Relaxed structures: P-43n Ag3PO4(100) on Pm-3m SrTiO3(100)

2 cells of Ag3PO4(100) on 5 of SrTiO3(100), with [011] along [012]; the film is strained by +3.1% and +3.1% in the plane and −4.0% along its normal. The learned potential PET-MAD placed the film on the substrate, for up to three pairs of terminations. DFT then relaxed up to 6 Å on each side of the interface, with the rest of the substrate held and the rest of the film rigid, and the same atoms of each slab alone.

The interface (48 Ag, 139 O, 16 P, 25 Sr and 25 Ti atoms), relaxed in r2SCAN+rVV10:
253
Lattice="3.902 7.804 0 -7.804 3.902 0 0 0 56" pbc="T T F"
O -1.954 1.948 7.42
O -5.856 5.85 7.42
O -1.954 5.85 7.42
O 1.948 5.85 7.42
O -1.954 9.752 7.42
Sr -7.8 3.904 7.629
Sr -3.898 3.904 7.629
Sr 0.004 3.904 7.629
Sr -3.898 7.806 7.629
Sr 0.004 7.806 7.629
Ti -1.95 1.952 9.321
Ti -5.852 5.854 9.321
Ti -1.95 5.854 9.321
Ti 1.952 5.854 9.321
Ti -1.95 9.756 9.321
O -0.001 1.949 9.366
O -5.854 3.9 9.366
O -1.952 3.9 9.366
O 1.95 3.9 9.366
O -3.903 5.851 9.366
O -0.001 5.851 9.366
O -1.952 7.802 9.366
O 1.95 7.802 9.366
O -3.903 9.753 9.366
O -0.001 9.753 9.366
O -1.952 1.949 11.332
O -5.854 5.851 11.332
O -1.952 5.851 11.332
O 1.95 5.851 11.332
O -1.952 9.753 11.332
Sr -7.802 3.903 11.374
Sr -3.9 3.903 11.374
Sr 0.002 3.903 11.374
Sr -3.9 7.805 11.374
Sr 0.002 7.805 11.374
O -3.902 1.951 13.267
Ti -1.951 1.951 13.267
O 0 1.951 13.267
O -5.853 3.902 13.267
O -1.951 3.902 13.267
O 1.951 3.902 13.267
Ti -5.853 5.853 13.267
O -3.902 5.853 13.267
Ti -1.951 5.853 13.267
O 0 5.853 13.267
Ti 1.951 5.853 13.267
O -1.951 7.804 13.267
O 1.951 7.804 13.267
O -3.902 9.755 13.267
Ti -1.951 9.755 13.267
Sr 0 0 15.218
O -1.951 1.951 15.218
Sr -3.902 3.902 15.218
Sr 0 3.902 15.218
O -5.853 5.853 15.218
O -1.951 5.853 15.218
O 1.951 5.853 15.218
Sr -3.902 7.804 15.218
Sr 0 7.804 15.218
O -1.951 9.755 15.218
O -3.902 1.951 17.169
Ti -1.951 1.951 17.169
O 0 1.951 17.169
O -5.853 3.902 17.169
O -1.951 3.902 17.169
O 1.951 3.902 17.169
Ti -5.853 5.853 17.169
O -3.902 5.853 17.169
Ti -1.951 5.853 17.169
O 0 5.853 17.169
Ti 1.951 5.853 17.169
O -1.951 7.804 17.169
O 1.951 7.804 17.169
O -3.902 9.755 17.169
Ti -1.951 9.755 17.169
Sr 0 0 19.12
O -1.951 1.951 19.12
Sr -3.902 3.902 19.12
Sr 0 3.902 19.12
O -5.853 5.853 19.12
O -1.951 5.853 19.12
O 1.951 5.853 19.12
Sr -3.902 7.804 19.12
Sr 0 7.804 19.12
O -1.951 9.755 19.12
Ti -1.93 1.94 21.006
O -1.952 3.901 21.021
O -3.918 5.858 21.001
O -3.908 9.776 20.999
O 0.004 1.947 21.061
O -3.904 1.963 21.101
O -5.852 3.916 21.105
O 1.932 3.923 21.052
Ti -5.821 5.833 21.067
Ti -1.949 5.834 21.078
Ti 1.98 5.828 21.074
O -0.016 5.857 21.141
O -1.951 7.791 21.073
O 1.931 7.823 21.075
Ti -1.956 9.731 21.079
O -1.872 2.04 22.992
Sr -3.899 3.899 23.013
Sr 0.078 3.859 23.012
O -2.155 5.769 23.042
O 2.069 5.873 23.029
O -5.771 5.967 23.044
Sr 0.007 7.789 23.007
O -2.067 9.713 22.987
Sr -3.896 7.78 23.134
Sr -3.905 11.653 23.061
O -5.864 3.916 24.617
O -0.05 5.812 24.557
O -0.009 9.758 24.739
Ti -1.976 1.922 24.783
O -1.947 7.823 24.845
Ti -1.825 5.909 24.947
Ti -1.887 9.717 24.915
O -0.005 2.014 24.967
O 1.894 3.936 25.03
Ti -5.792 5.702 24.958
Ti 1.948 5.756 24.96
O 1.936 7.901 24.983
O -3.931 9.722 25.062
O -2.071 3.895 25.215
O -3.944 5.922 25.213
Ag -0.044 3.227 26.773
O 1.294 6.017 26.837
O -1.679 10.31 26.811
O -1.283 6.157 26.893
O -5.916 5.063 27.065
Ag -2.804 3.443 27.232
Ag -4.177 8.889 27.22
Ag 2.152 8.487 27.38
Ag -3.675 6.186 27.541
P -6.218 3.652 27.655
P 0.02 6.004 27.703
O -3.797 11.18 27.838
O -0.06 4.672 28.48
O 0.167 7.176 28.697
Ag -0.796 9.141 28.811
O -5.509 3.532 29.03
Ag -6.253 6.665 28.969
O -0.58 1.755 29.349
O -2.708 7.424 29.262
O -2.788 3.031 29.367
O -4.945 8.596 29.427
P -1.676 2.375 30.242
Ag -4.174 4.883 30.175
P -3.739 8.05 30.237
Ag -1.435 5.652 30.345
Ag 1.712 6.686 30.274
Ag -3.524 11.459 30.498
O -2.327 1.256 31.105
O -3.087 9.164 31.085
O -1.069 3.463 31.174
O -4.279 6.922 31.179
Ag 1.221 3.348 31.72
Ag -0.73 9.201 31.72
O -4.482 3.721 32.287
O -6.735 4.926 32.286
O 1.371 5.672 32.287
O -0.882 6.877 32.286
Ag -1.202 0.851 33.147
Ag -2.224 3.917 33.145
Ag -3.153 6.704 33.147
Ag -4.175 9.77 33.145
P -5.609 4.324 33.167
P 0.244 6.275 33.167
O -6.179 3.177 34.042
O -0.326 5.128 34.042
O -5.043 5.467 34.047
O 0.81 7.418 34.047
Ag 1.222 3.349 34.592
Ag -0.729 9.203 34.592
O -0.561 1.808 35.142
O -2.853 2.943 35.149
O -2.512 7.661 35.142
O -4.804 8.796 35.149
P -1.705 2.374 36.022
Ag -7.128 3.821 36.044
Ag -4.061 4.84 36.048
Ag -1.275 5.772 36.044
Ag 1.792 6.79 36.048
P -3.656 8.227 36.022
O -2.304 1.244 36.901
O -1.104 3.499 36.905
O -4.255 7.097 36.901
O -3.055 9.352 36.905
Ag 1.221 3.348 37.464
Ag -0.73 9.201 37.464
O -4.482 3.721 38.031
O -6.735 4.926 38.03
O 1.371 5.672 38.031
O -0.882 6.877 38.03
Ag -1.202 0.851 38.89
Ag -2.224 3.917 38.889
P -5.609 4.324 38.911
P 0.244 6.275 38.911
Ag -3.153 6.704 38.89
Ag -4.175 9.77 38.889
O -6.179 3.177 39.786
O -0.326 5.128 39.786
O -5.043 5.467 39.791
O 0.81 7.418 39.791
Ag 1.222 3.349 40.336
Ag -0.729 9.203 40.336
O -0.561 1.808 40.886
O -2.853 2.943 40.892
O -2.512 7.661 40.886
O -4.804 8.796 40.892
P -1.705 2.374 41.766
Ag -7.128 3.821 41.788
Ag -4.061 4.84 41.792
Ag -1.275 5.772 41.788
Ag 1.792 6.79 41.792
P -3.656 8.227 41.766
O -2.304 1.244 42.645
O -1.104 3.499 42.649
O -4.255 7.097 42.645
O -3.055 9.352 42.649
Ag 1.221 3.348 43.208
Ag -0.73 9.201 43.208
O -6.669 5.005 43.801
O 1.501 5.637 43.83
O -0.8 6.728 43.796
O -4.37 3.865 43.863
Ag -1 0.639 44.615
Ag -2.137 4.093 44.667
P -5.574 4.38 44.7
P 0.361 6.246 44.689
Ag -3.178 6.73 44.68
Ag -4.154 9.653 44.827
O -6.171 3.216 45.478
O 0.876 7.429 45.509
O -0.134 5.096 45.638
O -5.037 5.445 45.72
Ag -0.425 9.503 45.877
O -2.019 2.207 46.02
O -2.566 8.395 46.145
Ag 1.458 3.459 46.417
Ag -3.713 4.439 47.149
Ag -1.417 6.051 47.156
Ag 2.176 6.819 47.35
O -4.729 8.755 47.432
P -1.562 2.233 47.531
O -0.032 1.998 47.591
P -3.213 8.437 47.563
Ag -6.97 3.953 47.74
O -1.998 3.571 48.143
O -2.95 7.103 48.259
O 1.622 8.871 48.32
O -2.543 9.645 48.352
Ag -0.461 9.256 48.571

The strained slab of P-43n Ag3PO4(100) alone (48 Ag, 64 O and 16 P atoms), relaxed in r2SCAN+rVV10:
128
Lattice="3.902 7.804 0 -7.804 3.902 0 0 0 35.84" pbc="T T F"
Ag 1.187 3.146 6.777
O 1.602 5.227 7.049
O -7.003 4.975 7.107
O -0.921 5.544 7.143
O -4.471 4.739 7.235
Ag -4.106 9.665 7.693
P 0.409 5.925 7.805
O 0.65 7.453 7.795
O -2.105 10.566 7.812
P -5.806 4.293 7.862
Ag 2.642 8.341 7.981
Ag -1.983 4.058 8.258
Ag -3.539 6.385 8.264
Ag -0.671 9.047 8.969
O -5.826 4.771 9.349
O 0.403 5.409 9.28
Ag 1.386 3.182 9.478
O -2.531 7.697 9.697
O -2.902 2.785 9.767
O -0.569 1.777 9.87
O -4.805 8.803 9.901
Ag 1.686 6.843 10.6
P -1.749 2.296 10.71
Ag -3.967 4.803 10.719
Ag -1.333 5.775 10.736
P -3.62 8.23 10.694
Ag -7.299 3.673 10.763
O -1.246 3.466 11.588
O -4.13 7.051 11.567
O 1.57 8.947 11.579
O -2.986 9.339 11.573
Ag 1.226 3.369 12.183
Ag -0.725 9.222 12.183
O -6.73 4.947 12.749
O -0.877 6.898 12.749
O -4.476 3.743 12.75
O 1.377 5.694 12.75
Ag -1.197 0.872 13.61
Ag -2.218 3.939 13.608
P -5.604 4.345 13.631
P 0.249 6.296 13.631
Ag -3.148 6.725 13.61
Ag -4.169 9.791 13.608
O -6.174 3.198 14.505
O -0.321 5.149 14.505
O -5.037 5.489 14.51
O 0.816 7.44 14.51
Ag 1.227 3.371 15.055
Ag -0.724 9.224 15.055
O -0.556 1.83 15.605
O -2.848 2.965 15.612
O -2.506 7.683 15.605
O -4.799 8.818 15.612
P -1.7 2.396 16.485
Ag -7.122 3.842 16.507
Ag -4.055 4.861 16.512
Ag -1.269 5.793 16.507
Ag 1.798 6.812 16.512
P -3.65 8.249 16.485
O -2.298 1.266 17.364
O -1.099 3.521 17.368
O -4.249 7.119 17.364
O -3.05 9.374 17.368
Ag 1.226 3.369 17.927
Ag -0.725 9.222 17.927
O -4.476 3.743 18.494
O -6.73 4.947 18.493
O 1.377 5.694 18.494
O -0.877 6.898 18.493
Ag -1.197 0.872 19.353
Ag -2.218 3.939 19.352
P -5.604 4.345 19.374
P 0.249 6.296 19.374
Ag -3.148 6.725 19.353
Ag -4.169 9.791 19.352
O -6.174 3.198 20.249
O -0.321 5.149 20.249
O -5.037 5.489 20.254
O 0.816 7.44 20.254
Ag 1.227 3.371 20.798
Ag -0.724 9.224 20.798
O -0.556 1.83 21.349
O -2.506 7.683 21.349
O -2.848 2.965 21.356
O -4.799 8.818 21.356
P -1.7 2.396 22.229
P -3.65 8.249 22.229
Ag -7.122 3.842 22.251
Ag -4.055 4.861 22.255
Ag -1.269 5.793 22.251
Ag 1.798 6.812 22.255
O -2.298 1.266 23.108
O -1.099 3.521 23.112
O -4.249 7.119 23.108
O -3.05 9.374 23.112
Ag 1.226 3.369 23.671
Ag -0.725 9.222 23.671
O -4.365 3.886 24.326
O -6.663 5.027 24.264
O 1.506 5.659 24.293
O -0.795 6.75 24.259
Ag -0.994 0.66 25.078
Ag -2.131 4.115 25.13
Ag -3.172 6.752 25.143
P -5.568 4.402 25.163
P 0.367 6.268 25.152
Ag -4.148 9.675 25.29
O -6.166 3.237 25.941
O 0.881 7.451 25.973
O -0.129 5.118 26.1
O -5.031 5.467 26.183
Ag -0.419 9.525 26.34
O -2.014 2.229 26.483
O -2.561 8.417 26.608
Ag 1.463 3.481 26.88
Ag -3.708 4.461 27.612
Ag -1.411 6.072 27.619
Ag 2.181 6.841 27.813
O -4.723 8.777 27.895
P -1.557 2.255 27.994
P -3.208 8.459 28.026
O -0.027 2.019 28.054
Ag -6.964 3.974 28.203
O -1.993 3.593 28.606
O -2.945 7.124 28.722
O 1.627 8.893 28.783
O -2.537 9.666 28.815
Ag -0.456 9.278 29.034

The interface (48 Ag, 139 O, 16 P, 25 Sr and 25 Ti atoms), relaxed in r2SCAN+rVV10:
253
Lattice="3.902 7.804 0 -7.804 3.902 0 0 0 56" pbc="T T F"
O -5.815 3.937 7.247
O -1.913 3.937 7.247
O -5.815 7.839 7.247
O -1.913 7.839 7.247
O 1.989 7.839 7.247
Ti -2.012 1.904 7.341
O -3.856 1.98 7.253
O 0.046 1.979 7.253
Ti -5.914 5.806 7.341
Ti -2.012 5.806 7.341
Ti 1.89 5.806 7.341
O -3.856 5.881 7.253
O 0.046 5.881 7.253
Ti -2.012 9.708 7.341
O -3.856 9.783 7.253
Sr -3.937 3.886 9.081
Sr -0.035 3.886 9.081
Sr -3.937 7.787 9.081
Sr -0.035 7.787 9.081
Sr 3.867 7.787 9.081
O -1.932 1.957 9.181
O -5.834 5.859 9.181
O -1.932 5.859 9.181
O 1.97 5.859 9.181
O -1.932 9.761 9.181
Ti -1.994 1.948 11.149
O -3.88 1.952 11.132
O 0.022 1.952 11.132
O -5.825 3.902 11.132
O -1.923 3.902 11.132
Ti -5.896 5.85 11.149
Ti -1.994 5.85 11.149
Ti 1.908 5.85 11.149
O -3.88 5.854 11.132
O 0.022 5.854 11.132
O -5.825 7.804 11.132
O -1.923 7.804 11.132
O 1.979 7.804 11.132
O -3.88 9.756 11.132
Ti -1.994 9.752 11.149
Sr 0 0 13.071
O -1.951 1.951 13.071
Sr -3.902 3.902 13.071
Sr 0 3.902 13.071
O -5.853 5.853 13.071
O -1.951 5.853 13.071
O 1.951 5.853 13.071
Sr -3.902 7.804 13.071
Sr 0 7.804 13.071
O -1.951 9.755 13.071
O -3.902 1.951 15.022
Ti -1.951 1.951 15.022
O 0 1.951 15.022
O -5.853 3.902 15.022
O -1.951 3.902 15.022
O 1.951 3.902 15.022
Ti -5.853 5.853 15.022
O -3.902 5.853 15.022
Ti -1.951 5.853 15.022
O 0 5.853 15.022
Ti 1.951 5.853 15.022
O -1.951 7.804 15.022
O 1.951 7.804 15.022
O -3.902 9.755 15.022
Ti -1.951 9.755 15.022
Sr 0 0 16.973
O -1.951 1.951 16.973
Sr -3.902 3.902 16.973
Sr 0 3.902 16.973
O -5.853 5.853 16.973
O -1.951 5.853 16.973
O 1.951 5.853 16.973
Sr -3.902 7.804 16.973
Sr 0 7.804 16.973
O -1.951 9.755 16.973
O -3.902 1.951 18.924
Ti -1.951 1.951 18.924
O 0 1.951 18.924
O -5.853 3.902 18.924
O -1.951 3.902 18.924
O 1.951 3.902 18.924
Ti -5.853 5.853 18.924
O -3.902 5.853 18.924
Ti -1.951 5.853 18.924
O 0 5.853 18.924
Ti 1.951 5.853 18.924
O -1.951 7.804 18.924
O 1.951 7.804 18.924
O -3.902 9.755 18.924
Ti -1.951 9.755 18.924
Sr -0.004 0.012 20.846
Sr -3.903 3.946 20.833
Sr 0.014 3.909 20.844
O -1.986 5.875 20.826
Sr 0.024 7.766 20.84
O -1.944 1.913 20.862
O -5.861 5.802 20.861
O 2.018 5.866 20.863
Sr -3.924 7.789 20.85
O -2.002 9.789 20.912
O -0.005 5.862 22.708
O -5.846 7.784 22.74
Ti -1.958 1.961 22.813
O -0.013 1.962 22.805
O -1.968 3.904 22.763
O -3.925 5.861 22.817
Ti -1.948 5.881 22.845
O -1.96 7.832 22.8
O 0.008 9.74 22.761
Ti -1.928 9.753 22.819
O -5.867 3.882 22.911
Ti 1.946 5.811 22.92
Ti -5.855 5.896 22.904
O 1.969 7.785 22.889
O -3.877 9.735 23.032
Sr -3.897 3.966 24.543
Sr -0.017 0.069 24.607
Sr -0.113 3.914 24.631
Sr 0.044 7.734 24.602
O -1.921 5.907 24.67
O -1.953 2.014 24.758
O 1.738 5.642 24.75
O -5.902 5.896 24.815
Sr -3.836 7.839 24.772
O -1.656 9.641 24.928
O -3.857 10.256 26.631
Ag -2.67 2.143 26.84
O 1.799 7.633 26.94
O -1.141 4.393 27.004
O -3.649 4.598 26.962
Ag -1.57 9.838 27.03
O -2.289 6.683 27.465
Ag 0.963 4.944 27.619
Ag -5.739 4.981 27.648
P -2.358 5.134 27.636
P 3.063 7.081 27.64
Ag -0.272 7.455 27.943
O -0.056 0.489 28.261
O 2.669 6.064 28.75
Ag -3.408 8.178 28.969
Ag -1.253 2.494 29.128
O -2.397 4.783 29.14
O -1.526 9.841 29.281
O -5.275 6.78 29.384
O 0.823 8.861 29.523
O 0.303 4.061 29.756
Ag -6.96 3.781 30.302
P -0.418 9.389 30.289
P 1.508 3.38 30.444
Ag -0.978 6.077 30.38
Ag -4.315 4.9 30.482
Ag 1.752 6.741 30.712
O -3.884 2.749 31.205
O -1.007 8.239 31.172
O 0.968 2.167 31.256
O 2.196 4.4 31.388
Ag -1.389 2.587 31.863
Ag -3.34 8.44 31.863
O -1.239 4.912 32.431
O -3.492 6.116 32.429
O 2.361 8.067 32.429
O -3.19 10.765 32.431
Ag -4.834 3.156 33.288
Ag 1.019 5.107 33.288
P -2.366 5.514 33.311
Ag -5.763 5.943 33.29
P 3.487 7.465 33.311
Ag 0.09 7.894 33.29
O 0.152 0.805 34.191
O -2.936 4.367 34.185
O 2.917 6.318 34.185
O -1.799 6.658 34.191
Ag -1.388 2.589 34.735
Ag -3.339 8.442 34.735
O 0.39 4.134 35.292
O -5.122 6.901 35.285
O 0.731 8.852 35.285
O -1.561 9.987 35.292
P 1.538 3.565 36.166
Ag -6.67 4.079 36.192
Ag -3.884 5.011 36.188
Ag -0.818 6.03 36.192
Ag 1.969 6.962 36.188
P -0.413 9.418 36.166
O 0.939 2.435 37.044
O -3.714 2.739 37.048
O 2.139 4.689 37.048
O -1.012 8.288 37.044
Ag -1.389 2.587 37.607
Ag -3.34 8.44 37.607
O -1.239 4.912 38.174
O -3.492 6.116 38.173
O 2.361 8.067 38.173
O -3.19 10.765 38.174
Ag -4.834 3.156 39.032
Ag 1.019 5.107 39.032
Ag -5.763 5.943 39.034
Ag 0.09 7.894 39.034
P -2.366 5.514 39.054
P 3.487 7.465 39.054
O 0.152 0.805 39.934
O -2.936 4.367 39.929
O 2.917 6.318 39.929
O -1.799 6.658 39.934
Ag -1.388 2.589 40.479
Ag -3.339 8.442 40.479
O 0.39 4.134 41.036
O -5.122 6.901 41.029
O 0.731 8.852 41.029
O -1.561 9.987 41.036
P 1.538 3.565 41.909
Ag -6.67 4.079 41.935
Ag -3.884 5.011 41.931
Ag -0.818 6.03 41.935
Ag 1.969 6.962 41.931
P -0.413 9.418 41.909
O 0.939 2.435 42.788
O -3.714 2.739 42.792
O 2.139 4.689 42.792
O -1.012 8.288 42.788
Ag -1.389 2.587 43.351
Ag -3.34 8.44 43.351
O -3.41 5.967 43.939
O 2.428 8.147 43.944
O -1.109 4.877 43.974
O -3.078 10.908 44.006
Ag -4.747 3.333 44.811
P -2.248 5.486 44.832
Ag -5.788 5.969 44.823
P 3.522 7.521 44.843
Ag 0.292 7.682 44.758
Ag 1.04 4.99 44.97
O 2.925 6.357 45.621
O -1.734 6.669 45.653
O -2.744 4.335 45.781
O 0.157 0.783 45.863
Ag -3.034 8.743 46.021
O -0.727 9.251 46.163
O -5.176 7.635 46.288
Ag -1.152 2.699 46.56
Ag -6.323 3.679 47.292
Ag -4.026 5.29 47.3
Ag -0.434 6.059 47.493
O 0.465 4.093 47.575
P -5.823 7.677 47.706
O 1.26 9.041 47.734
P -0.27 9.276 47.674
Ag 2.126 7.094 47.883
O -4.608 2.81 48.286
O -5.56 6.342 48.402
O -0.988 8.11 48.463
O -5.153 8.884 48.495
Ag -3.071 8.496 48.714
